Relaxed point defects in NaTl4In5Se10 (I4/m)

Each is one defect in a periodic cell, named by the atoms that it adds and removes. Nearby atoms may have rearranged, and its site needn't be the most stable one. Unless it was free, the lattice is the bulk crystal's, which may come from another functional.

In in place of one Se atom (In21Na4Se39Tl16, charge +3), relaxed in r2SCAN+rVV10:
80
Lattice="-7.9858 -7.9858 0 7.9858 -7.9858 0 -3.9929 -3.9929 17.1278" pbc="T T T"
Se 2.297 -6.597 0.02
Se -2.394 -9.386 0.052
Se 1.27 -2.428 0.06
Tl -4.357 -11.936 1.688
In -3.953 -8.064 1.703
In 3.769 -7.943 1.7
In -0.128 -3.953 1.7
Tl -4.07 -4.256 1.825
Na -7.789 -8.197 1.865
Na -0.223 -7.849 1.923
In -0.82 -12.72 2.15
Se -2.568 -14.658 3.271
Se 1.312 -13.453 3.407
Se -1.359 -10.554 3.397
Se -5.426 -9.359 3.419
Se 2.483 -9.321 3.449
Se -2.583 -6.606 3.385
Se 1.29 -5.393 3.36
Se -1.428 -2.496 3.391
Tl -3.91 -11.921 5.098
In -3.998 -7.966 5.148
In 0.005 -3.897 5.113
Tl 0.033 -15.895 5.208
In 0.112 -11.864 5.173
Tl 4.063 -11.898 5.187
In 3.955 -7.981 5.157
Tl 0.018 -7.88 5.296
Se -1.367 -13.297 6.815
Se -6.541 -10.551 6.836
Se 5.386 -9.351 6.841
Se -1.401 -5.311 6.822
Se 1.473 -10.531 6.912
Se -2.598 -9.366 6.851
Se -5.361 -6.536 6.852
Se 2.638 -6.523 6.855
Tl 0.03 -15.938 8.506
Tl -3.976 -11.944 8.498
In -3.993 -15.953 8.588
In -7.955 -11.935 8.55
In 0.014 -11.948 8.578
In -3.993 -7.967 8.578
Tl -0.007 -7.94 8.627
Tl -3.963 -3.998 8.583
Se -2.581 -14.566 10.314
Se -6.606 -13.376 10.281
Se 1.4 -13.383 10.297
Se -9.353 -10.535 10.288
Se -1.361 -10.546 10.316
Se -5.426 -9.333 10.296
Se 2.582 -9.344 10.312
Se -2.577 -6.587 10.307
Tl -3.976 -11.951 11.818
Tl -0.091 -15.883 11.88
Tl -3.961 -3.98 11.912
In -3.997 -15.953 12.032
In -8.046 -12.014 11.972
In 0.107 -11.906 11.984
In -4.013 -7.961 12.012
Tl -0.009 -7.959 12.024
Se -2.595 -17.451 13.689
Se -6.458 -10.755 13.714
Se 1.522 -10.537 13.71
Se -2.599 -9.394 13.717
Se -1.525 -13.155 13.774
Se -5.359 -6.546 13.784
Se -1.417 -5.392 13.754
Se -5.247 -14.533 13.871
Tl -7.486 -8.52 15.089
Na -4.063 -11.751 15.245
Na -3.755 -3.988 15.296
In -0.095 -11.587 15.372
In -3.879 -7.944 15.43
Tl 0.146 -7.857 15.433
In -3.87 -16.052 15.486
In -7.896 -12.118 15.46
In -1.43 -14.604 16.146
Se -5.31 -17.626 16.964
Se 0.936 -13.433 17
Se -9.372 -10.695 17.094
Se -5.355 -9.437 17.059

In in place of one Se atom (In21Na4Se39Tl16, charge -1), relaxed in r2SCAN+rVV10:
80
Lattice="-7.9858 -7.9858 0 7.9858 -7.9858 0 -3.9929 -3.9929 17.1278" pbc="T T T"
Se 1.321 -10.517 0.009
Se 1.297 -2.512 0.04
Tl 3.87 -12.016 1.624
In -0.032 -12.012 1.71
Na -0.047 -8.083 1.675
In -4.025 -7.992 1.686
In 3.979 -7.978 1.658
In -0.047 -4.031 1.704
Na 0.006 -15.948 1.767
Tl -3.957 -11.923 1.758
Se 1.362 -13.524 3.277
Se -1.399 -10.532 3.324
Se -2.56 -14.618 3.361
Se -5.441 -9.382 3.384
Se 2.562 -9.332 3.363
Se -2.59 -6.621 3.41
Se 1.331 -5.463 3.408
Se -1.4 -2.582 3.41
Tl -3.981 -4.044 5.029
Tl -3.807 -12.032 5.121
In -4.023 -8.029 5.113
In 3.99 -7.967 5.119
Tl -0.025 -7.924 5.108
In 0.034 -3.955 5.121
Tl -0.052 -15.854 5.177
In 0.232 -11.851 5.154
Se -1.393 -13.34 6.846
Se -6.548 -10.572 6.832
Se -2.591 -9.377 6.843
Se 5.429 -9.352 6.84
Se -5.372 -6.571 6.83
Se 2.687 -6.449 6.838
Se -1.403 -5.359 6.839
In 1.798 -10.084 6.853
Tl -0.058 -15.832 8.547
Tl -3.81 -12.023 8.541
In -7.945 -11.936 8.549
In 0.215 -11.84 8.529
In -3.988 -15.944 8.555
In -4.025 -8.012 8.557
Tl -0.015 -7.908 8.639
Tl -3.982 -4.052 8.615
Se -2.583 -14.597 10.319
Se -6.631 -13.407 10.267
Se -9.403 -10.596 10.257
Se -5.418 -9.373 10.29
Se 2.59 -9.338 10.306
Se -2.612 -6.593 10.258
Se 1.378 -13.474 10.395
Se -1.417 -10.57 10.358
Tl -3.987 -11.93 11.895
In -4.006 -15.963 12.044
Tl -0.001 -15.966 11.999
In -8.035 -12.012 11.991
In -0.036 -12.011 12.002
Tl 3.911 -11.984 12.003
In -4.018 -7.979 12.008
Tl -0.042 -8.072 12.094
Se -1.474 -13.363 13.748
Se -6.572 -10.634 13.691
Se 1.413 -10.628 13.729
Se -2.66 -9.419 13.737
Se -1.472 -5.377 13.73
Se -2.654 -17.43 13.758
Se -5.373 -14.527 13.765
Se -5.358 -6.554 13.758
Na -3.989 -12.012 15.315
In -4.017 -15.984 15.449
Tl -0.019 -15.972 15.38
In -7.996 -11.989 15.404
In -0.025 -11.995 15.426
Na 3.97 -11.96 15.413
In -4.004 -7.994 15.461
Tl 0 -7.992 15.511
Se -5.363 -17.473 17.117
Se -6.526 -13.311 17.113
Se 1.47 -13.324 17.106
Se -9.48 -10.661 17.094
Se -1.51 -10.644 17.097
Se -5.351 -9.506 17.122

In in place of one Se atom (In21Na4Se39Tl16, charge -3), relaxed in r2SCAN+rVV10:
80
Lattice="-7.9858 -7.9858 0 7.9858 -7.9858 0 -3.9929 -3.9929 17.1278" pbc="T T T"
Se 1.325 -10.519 0.016
Se -1.321 -5.503 0.051
Tl -3.964 -11.953 1.719
In -0.023 -12.025 1.707
Na -7.949 -7.97 1.745
In -4.014 -8.038 1.66
In 3.984 -8 1.671
In 0.017 -3.968 1.705
Na -0.083 -8.038 1.806
Tl -4.02 -4.142 1.907
Se 1.329 -13.545 3.282
Se -1.425 -10.542 3.278
Se -2.543 -6.709 3.339
Se -2.587 -14.621 3.381
Se -5.447 -9.383 3.37
Se 2.534 -9.314 3.368
Se 1.356 -5.41 3.405
Se -1.322 -2.484 3.372
Tl -3.852 -12.025 5.106
Tl 3.846 -11.916 5.135
In -4.012 -8.016 5.094
In 3.958 -7.984 5.148
In -0.002 -3.939 5.115
Tl -0.04 -15.843 5.188
In 0.197 -11.8 5.173
Tl -0.033 -8.03 5.179
Se -1.42 -13.315 6.845
Se -6.553 -10.576 6.837
In 1.815 -10.165 6.839
Se -2.613 -9.387 6.846
Se 5.512 -9.27 6.843
Se -5.34 -6.566 6.831
Se 2.682 -6.418 6.841
Se -1.457 -5.29 6.828
Tl -3.819 -12.036 8.536
Tl 3.833 -11.923 8.53
In 0.221 -11.819 8.501
Tl -0.007 -8.014 8.505
In 3.964 -7.976 8.533
Tl -0.068 -15.826 8.557
In -7.981 -11.941 8.552
In -4.029 -8.014 8.578
Se -2.603 -14.613 10.309
Se -6.619 -13.363 10.287
Se -9.333 -10.513 10.286
Se -5.436 -9.379 10.319
Se 2.556 -9.317 10.305
Se -2.592 -6.667 10.317
Se 1.34 -13.505 10.411
Se -1.423 -10.592 10.371
Tl -4.01 -4.081 11.75
Tl -3.995 -11.944 11.897
In -4.013 -15.98 12.04
In -0.034 -12.018 12.011
In -7.977 -11.94 11.997
In -4.023 -8.004 12.037
Tl -0.078 -8.029 11.953
Tl -7.973 -7.982 12.073
Se 1.429 -10.629 13.716
Se -1.452 -5.352 13.681
Se -2.655 -17.433 13.758
Se -5.363 -14.522 13.761
Se -1.463 -13.358 13.779
Se -6.536 -10.613 13.754
Se -2.656 -9.449 13.768
Se -5.355 -6.558 13.782
Na 3.982 -11.966 15.258
In -4.003 -15.974 15.446
In -7.999 -12.012 15.398
Na -3.983 -12.019 15.36
In 0.009 -11.981 15.429
Tl 0.009 -8.012 15.407
Tl -0.052 -15.973 15.548
In -4.015 -8.014 15.463
Se -5.35 -17.479 17.099
Se -6.518 -13.351 17.076
Se 1.489 -13.316 17.114
Se -9.484 -10.687 17.079
Se -1.494 -10.655 17.106
Se -2.661 -6.495 17.105

In in place of one Se atom (In21Na4Se39Tl16, charge +2, atomic moments summing to 0.6 μB), relaxed in r2SCAN+rVV10:
80
Lattice="-7.9858 -7.9858 0 7.9858 -7.9858 0 -3.9929 -3.9929 17.1278" pbc="T T T"
Se 1.334 -2.495 0.036
Tl -4.326 -11.98 1.664
In -3.947 -8.071 1.679
In 4.034 -7.992 1.693
In -0.079 -3.985 1.686
Na -7.862 -8.261 1.762
Tl -3.969 -4.228 1.803
Na -0.143 -7.833 1.898
In -0.762 -12.708 2.086
Se -2.528 -14.586 3.351
Se 1.341 -13.437 3.394
Se -1.345 -10.553 3.353
Se -5.42 -9.378 3.389
Se 2.569 -9.323 3.376
Se -2.568 -6.629 3.375
Se 1.322 -5.422 3.363
Se -1.403 -2.531 3.379
Tl -3.927 -11.913 5.101
In 0.098 -11.871 5.144
In -4.007 -7.979 5.124
In 3.95 -7.983 5.149
In 0.013 -3.93 5.105
Tl 0.034 -15.902 5.19
Tl 4.032 -11.904 5.199
Tl 0.008 -7.904 5.288
Se -1.37 -13.302 6.795
Se -6.553 -10.562 6.826
Se -2.602 -9.371 6.834
Se 5.382 -9.359 6.826
Se -5.369 -6.557 6.835
Se 2.619 -6.536 6.841
Se -1.4 -5.335 6.81
Se 1.455 -10.535 6.89
Tl 0.01 -15.941 8.541
Tl -3.978 -11.962 8.516
In -7.966 -11.947 8.543
In 0.003 -11.956 8.57
In -4.009 -7.988 8.566
Tl -0.018 -7.951 8.644
In 3.979 -7.982 8.573
Tl -3.983 -4.018 8.614
Se -2.606 -14.582 10.3
Se -6.618 -13.367 10.281
Se 1.358 -13.383 10.301
Se -9.378 -10.554 10.26
Se -1.407 -10.568 10.288
Se -5.438 -9.362 10.275
Se 2.558 -9.363 10.274
Se -2.608 -6.599 10.292
Tl -0.125 -15.938 11.949
Tl -4.022 -12.008 11.865
Tl 3.997 -11.965 11.949
In -4.034 -15.979 12.019
In -8.035 -11.974 11.987
In -0.011 -11.954 12.002
In -4.043 -7.985 12.001
Tl -0.054 -7.945 12.027
Se 1.484 -10.531 13.635
Se -2.633 -17.441 13.686
Se -6.534 -10.62 13.7
Se -2.615 -9.398 13.703
Se -5.341 -14.517 13.761
Se -1.446 -13.286 13.843
Se -5.361 -6.53 13.759
Se -1.417 -5.363 13.757
Na -4.082 -11.697 15.159
Tl -7.711 -8.24 15.266
Na -3.799 -3.949 15.33
In -7.902 -12.024 15.434
In 0.131 -11.814 15.372
In -3.919 -7.946 15.409
Tl 0.154 -7.88 15.415
In -3.85 -15.908 15.468
In -1.761 -14.186 16.828
Se -5.331 -17.586 16.922
Se -6.39 -13.351 17.123
Se 1.42 -13.345 17.074
Se -1.592 -10.828 17.108
Se -9.398 -10.682 17.122
Se -5.335 -9.45 17.068

In in place of one Se atom (In21Na4Se39Tl16, charge -2, atomic moments summing to 0.5 μB), relaxed in r2SCAN+rVV10:
80
Lattice="-7.9858 -7.9858 0 7.9858 -7.9858 0 -3.9929 -3.9929 17.1278" pbc="T T T"
Se 1.314 -10.523 0.014
Se -1.348 -5.506 0.019
Se 1.308 -2.51 0.01
Tl 3.893 -12.059 1.728
In -0.043 -12.026 1.705
Na -0.069 -8.088 1.72
In -4.021 -8.007 1.676
In 3.983 -7.986 1.669
In -0.022 -4.007 1.707
Tl -3.983 -11.933 1.757
Na -7.971 -7.974 1.776
Se 1.347 -13.521 3.281
Se -1.421 -10.533 3.292
Se -2.574 -14.624 3.38
Se -5.439 -9.374 3.385
Se 2.558 -9.335 3.364
Se -2.568 -6.648 3.366
Se 1.359 -5.426 3.403
Se -1.351 -2.527 3.395
Tl -3.813 -12.032 5.124
Tl 3.953 -11.958 5.079
In -4.006 -8.004 5.101
Tl -0.013 -7.992 5.143
In 3.981 -7.996 5.144
In 0.034 -3.942 5.12
Tl -0.032 -15.837 5.181
In 0.203 -11.815 5.156
Se -1.397 -13.322 6.849
Se -6.536 -10.565 6.837
In 1.826 -10.161 6.841
Se -2.598 -9.366 6.845
Se 5.514 -9.297 6.848
Se -5.343 -6.552 6.832
Se 2.693 -6.439 6.838
Se -1.408 -5.325 6.836
Tl -0.05 -15.815 8.545
Tl -3.807 -12.027 8.536
In 0.211 -11.815 8.526
In 3.984 -7.98 8.54
Tl 3.937 -11.952 8.56
In -7.949 -11.93 8.552
In -4.016 -7.995 8.571
Tl 0 -7.976 8.568
Se -2.596 -14.606 10.312
Se -6.615 -13.381 10.279
Se -9.362 -10.549 10.274
Se -5.422 -9.372 10.296
Se 2.576 -9.331 10.312
Se -2.6 -6.621 10.301
Se 1.359 -13.48 10.402
Se -1.431 -10.578 10.376
Tl 3.927 -12.023 11.893
Tl -4.008 -11.943 11.89
In -4.01 -15.968 12.043
In -8.012 -11.985 11.992
In -0.048 -12.023 12.01
Tl -0.066 -8.056 12.026
Tl -7.985 -7.993 12.009
In -4.02 -7.994 12.02
Se -6.561 -10.629 13.724
Se 1.409 -10.638 13.726
Se -1.469 -5.367 13.706
Se -2.66 -17.435 13.757
Se -5.375 -14.529 13.763
Se -1.478 -13.37 13.766
Se -2.663 -9.436 13.753
Se -5.364 -6.562 13.766
Na -3.988 -12.012 15.315
In -4.018 -15.986 15.448
Tl -0.03 -15.978 15.427
In -8.009 -12.002 15.403
In -0.02 -11.997 15.431
Na 3.955 -11.978 15.365
In -4.014 -8.004 15.46
Tl -0.008 -8.011 15.474
Se -5.365 -17.486 17.105
Se -6.534 -13.331 17.094
Se 1.471 -13.328 17.113
Se -9.491 -10.675 17.091
Se -1.509 -10.655 17.107

One Na vacancy (In40Na7Se80Tl32, charge -1), relaxed in r2SCAN+rVV10:
159
Lattice="0 15.9716 0 15.9716 0 0 3.9929 3.9929 -17.1278" pbc="T T T"
Na 3.992 3.992 -17.111
Se 14.483 5.325 -17.126
Se 14.478 13.31 -17.122
Se 10.649 14.476 -17.126
Se 18.631 14.48 -17.125
Se 13.31 17.454 -17.125
Se 17.366 18.566 -17.126
In 7.989 3.995 -15.43
Na 11.972 3.986 -15.397
In 15.967 3.989 -15.423
In 3.99 7.993 -15.432
Tl 7.996 7.999 -15.443
In 11.975 7.988 -15.439
Tl 15.959 7.998 -15.428
Na 3.986 11.974 -15.397
In 7.989 11.977 -15.44
Na 11.972 11.972 -15.396
In 15.971 11.979 -15.43
In 3.994 15.969 -15.426
Tl 8.002 15.963 -15.429
In 11.981 15.968 -15.432
Tl 15.965 15.961 -15.394
Se 9.441 5.359 -13.729
Se 17.36 5.399 -13.728
Se 13.337 6.549 -13.737
Se 5.396 6.6 -13.736
Se 10.615 9.432 -13.737
Se 18.598 9.442 -13.729
Se 6.549 10.617 -13.735
Se 14.522 10.62 -13.73
Se 9.431 13.339 -13.736
Se 17.404 13.342 -13.724
Se 5.354 14.513 -13.728
Se 13.339 14.525 -13.729
Se 10.618 17.408 -13.731
Se 18.559 17.354 -13.724
Se 6.6 18.56 -13.731
Se 14.517 18.598 -13.721
Tl 3.991 3.989 -12.337
In 8.005 3.975 -12.017
Tl 11.986 3.992 -11.962
In 15.958 4.009 -12.011
In 4.014 8.007 -12.018
Tl 7.982 7.98 -12.023
In 11.977 7.989 -12.015
Tl 15.973 7.982 -12.015
Tl 3.989 11.983 -11.962
In 7.986 11.98 -12.015
Tl 11.98 11.983 -11.96
In 15.96 11.984 -12.005
In 3.969 15.943 -12.009
Tl 7.979 15.971 -12.017
In 11.985 15.976 -12.006
Tl 15.973 15.975 -11.935
Se 9.382 2.583 -10.277
Se 17.345 2.593 -10.301
Se 6.609 5.39 -10.311
Se 14.579 5.403 -10.271
Se 2.598 6.612 -10.311
Se 10.575 6.604 -10.286
Se 5.405 9.385 -10.274
Se 13.382 9.371 -10.288
Se 9.369 10.574 -10.289
Se 17.351 10.574 -10.288
Se 6.604 13.383 -10.288
Se 14.587 13.387 -10.271
Se 2.577 14.577 -10.26
Se 10.573 14.589 -10.287
Se 5.39 17.347 -10.311
Se 13.385 17.353 -10.274
Tl 3.987 3.988 -8.755
In 7.985 4 -8.573
Tl 11.988 3.987 -8.558
In 15.968 3.978 -8.564
In 3.987 7.985 -8.573
Tl 7.984 7.977 -8.573
In 11.979 7.988 -8.564
Tl 15.983 7.981 -8.571
Tl 3.981 11.983 -8.558
In 7.985 11.977 -8.565
Tl 11.982 11.987 -8.556
In 15.978 11.979 -8.556
In 3.995 15.986 -8.566
Tl 7.975 15.978 -8.572
In 11.979 15.965 -8.557
Tl 15.977 15.976 -8.374
Se 6.578 2.612 -6.856
Se 17.386 5.388 -6.869
Se 5.377 6.577 -6.858
Se 14.56 10.579 -6.855
Se 5.385 14.561 -6.859
Se 10.581 17.382 -6.854
Se 14.573 2.617 -6.819
Se 9.391 5.375 -6.842
Se 13.361 6.582 -6.842
Se 2.613 9.39 -6.842
Se 10.595 9.39 -6.84
Se 6.583 10.593 -6.841
Se 9.389 13.36 -6.843
Se 17.367 13.353 -6.818
Se 13.354 14.574 -6.819
Se 2.619 17.372 -6.83
Tl 3.99 3.989 -5.195
Tl 7.984 7.982 -5.169
Tl 15.975 7.982 -5.167
Tl 7.978 15.972 -5.167
In 7.978 3.988 -5.123
Tl 11.984 3.993 -5.113
In 15.994 4.022 -5.121
In 4.004 7.98 -5.125
In 11.978 7.984 -5.115
Tl 3.991 11.982 -5.114
In 7.987 11.976 -5.115
Tl 11.983 11.984 -5.107
In 15.95 11.958 -5.112
In 4.005 15.955 -5.119
In 11.957 15.989 -5.113
Tl 15.972 15.977 -4.79
Se 5.445 1.367 -3.408
Se 13.363 1.405 -3.4
Se 1.404 2.611 -3.406
Se 9.345 2.557 -3.398
Se 6.624 5.439 -3.401
Se 14.609 5.451 -3.402
Se 2.559 6.623 -3.406
Se 10.532 6.625 -3.394
Se 5.441 9.344 -3.399
Se 13.414 9.347 -3.393
Se 1.365 10.524 -3.4
Se 9.348 10.532 -3.392
Se 6.626 13.415 -3.393
Se 14.567 13.364 -3.395
Se 2.603 14.564 -3.403
Se 10.522 14.605 -3.401
Tl 3.997 4.003 -1.735
In 7.982 3.997 -1.697
Tl 11.96 4.002 -1.701
In 15.969 3.993 -1.704
In 3.992 7.985 -1.699
Na 7.991 7.992 -1.734
In 11.974 7.987 -1.69
Na 15.978 7.991 -1.732
Tl 4.003 11.967 -1.702
In 7.987 11.976 -1.69
Tl 11.966 11.965 -1.687
In 15.972 11.973 -1.698
In 3.995 15.975 -1.707
Na 7.992 15.978 -1.732
In 11.975 15.969 -1.7
Se 2.596 1.398 -0.004
Se 6.653 2.51 -0.004
Se 14.57 2.596 -0.001
Se 1.331 5.484 -0.006
Se 9.313 5.488 -0.004
Se 5.485 6.654 -0.008
Se 13.459 6.653 0.001
Se 2.511 9.318 -0.003
Se 1.399 13.375 0.001
Se 5.48 14.639 -0.005

One Tl vacancy (In40Na8Se80Tl31, charge -1), relaxed in r2SCAN+rVV10:
159
Lattice="0 15.9716 0 15.9716 0 0 3.9929 3.9929 -17.1278" pbc="T T T"
Se 18.632 14.491 -17.122
In 7.953 3.985 -15.451
In 4 7.957 -15.45
Tl 8.018 7.984 -15.546
In 11.985 7.984 -15.451
In 7.996 11.972 -15.452
Na 11.97 3.984 -15.41
In 15.999 4.004 -15.441
Tl 15.978 8.016 -15.44
Na 3.985 11.97 -15.41
Na 11.967 11.967 -15.416
In 15.964 11.978 -15.443
Tl 7.992 15.948 -15.445
In 3.989 16.01 -15.441
In 11.965 15.958 -15.445
Tl 15.947 15.976 -15.396
Se 9.418 5.35 -13.758
Se 10.613 9.425 -13.756
Se 18.602 9.415 -13.753
Se 6.552 10.613 -13.751
Se 17.385 5.396 -13.725
Se 13.346 6.548 -13.746
Se 5.39 6.571 -13.733
Se 14.526 10.606 -13.746
Se 9.431 13.344 -13.75
Se 17.405 13.338 -13.739
Se 5.356 14.543 -13.749
Se 13.341 14.529 -13.742
Se 10.61 17.407 -13.745
Se 18.567 17.382 -13.716
Se 6.573 18.564 -13.728
Se 14.545 18.607 -13.742
Na 3.991 3.992 -13.319
Tl 7.967 7.951 -12.07
In 7.99 3.986 -12.026
Tl 11.987 3.998 -11.987
In 15.976 4.006 -12.018
In 4 7.983 -12.026
In 11.978 7.99 -12.03
Tl 16 7.959 -12.018
Tl 3.998 11.982 -11.986
In 7.988 11.981 -12.029
Tl 11.983 11.981 -11.995
In 15.962 11.97 -12.023
In 3.987 15.964 -12.015
Tl 7.954 15.986 -12.019
In 11.979 15.973 -12.023
Tl 15.988 15.991 -11.938
Se 9.371 2.601 -10.285
Se 17.375 2.598 -10.316
Se 6.58 5.394 -10.331
Se 14.585 5.394 -10.286
Se 2.596 6.581 -10.324
Se 10.575 6.605 -10.299
Se 5.387 9.369 -10.289
Se 13.381 9.37 -10.3
Se 9.369 10.573 -10.303
Se 17.36 10.572 -10.301
Se 6.605 13.381 -10.296
Se 14.59 13.378 -10.291
Se 2.6 14.587 -10.272
Se 10.573 14.585 -10.299
Se 5.394 17.381 -10.321
Se 13.378 17.354 -10.288
Tl 3.994 3.994 -8.904
In 7.966 4.025 -8.585
Tl 11.979 3.99 -8.57
In 15.984 3.973 -8.579
In 3.969 7.969 -8.582
Tl 7.968 7.986 -8.598
In 11.973 7.993 -8.574
Tl 15.986 7.971 -8.577
Tl 3.993 11.976 -8.569
In 7.995 11.978 -8.574
Tl 11.982 11.976 -8.585
In 15.978 11.972 -8.573
In 4.022 15.997 -8.576
Tl 7.989 16.001 -8.577
In 11.977 15.96 -8.569
Tl 15.998 15.978 -8.409
Se 6.584 2.614 -6.862
Se 9.381 5.388 -6.854
Se 17.387 5.39 -6.877
Se 5.379 6.583 -6.862
Se 2.607 9.384 -6.852
Se 14.56 10.584 -6.861
Se 5.394 14.566 -6.86
Se 10.589 17.38 -6.857
Se 14.581 2.614 -6.833
Se 13.357 6.589 -6.848
Se 10.589 9.395 -6.849
Se 6.59 10.596 -6.847
Se 9.393 13.365 -6.85
Se 17.369 13.354 -6.834
Se 13.361 14.568 -6.834
Se 2.619 17.369 -6.842
Tl 3.991 3.998 -5.307
Tl 7.982 7.983 -5.173
Tl 15.971 7.984 -5.165
Tl 7.977 15.969 -5.163
In 7.982 3.993 -5.13
Tl 11.982 3.996 -5.12
In 15.99 4.03 -5.132
In 4.007 7.987 -5.131
In 11.971 7.991 -5.121
Tl 3.993 11.992 -5.122
In 7.997 11.978 -5.12
Tl 11.987 11.987 -5.122
In 15.95 11.965 -5.122
In 4.006 15.957 -5.129
In 11.96 15.973 -5.123
Tl 15.972 15.975 -4.888
Se 5.454 1.367 -3.425
Se 13.373 1.38 -3.398
Se 1.38 2.597 -3.409
Se 9.346 2.558 -3.403
Se 6.625 5.446 -3.414
Se 14.597 5.453 -3.418
Se 2.554 6.63 -3.414
Se 10.529 6.624 -3.403
Se 5.442 9.351 -3.408
Se 13.408 9.355 -3.396
Se 1.373 10.524 -3.418
Se 9.356 10.538 -3.395
Se 6.624 13.416 -3.403
Se 14.581 13.377 -3.391
Se 2.591 14.586 -3.401
Se 10.522 14.591 -3.412
Tl 3.972 3.99 -1.861
In 7.984 4.009 -1.707
Tl 11.956 3.983 -1.707
In 15.954 4.012 -1.713
In 3.999 7.988 -1.709
Na 7.993 7.993 -1.75
In 11.964 7.989 -1.701
Na 15.982 7.996 -1.729
Tl 3.993 11.982 -1.709
In 7.983 11.974 -1.701
In 15.984 11.954 -1.707
In 4.023 15.981 -1.713
Na 7.994 15.984 -1.731
In 11.95 15.955 -1.706
Tl 11.967 11.963 -1.639
Na 15.958 15.96 -0.789
Se 10.496 1.338 -0.002
Se 2.566 1.385 -0.041
Se 6.664 2.504 -0.022
Se 14.58 2.563 -0.03
Se 1.33 5.476 -0.011
Se 9.316 5.493 -0.011
Se 5.493 6.658 -0.021
Se 13.459 6.659 -0.012
Se 2.509 9.314 -0.015
Se 10.473 9.314 -0.004
Se 6.654 10.476 -0.016
Se 1.391 13.407 -0.03
Se 9.307 13.464 -0.002
Se 5.476 14.633 -0.003
Se 13.4 14.581 -0.02
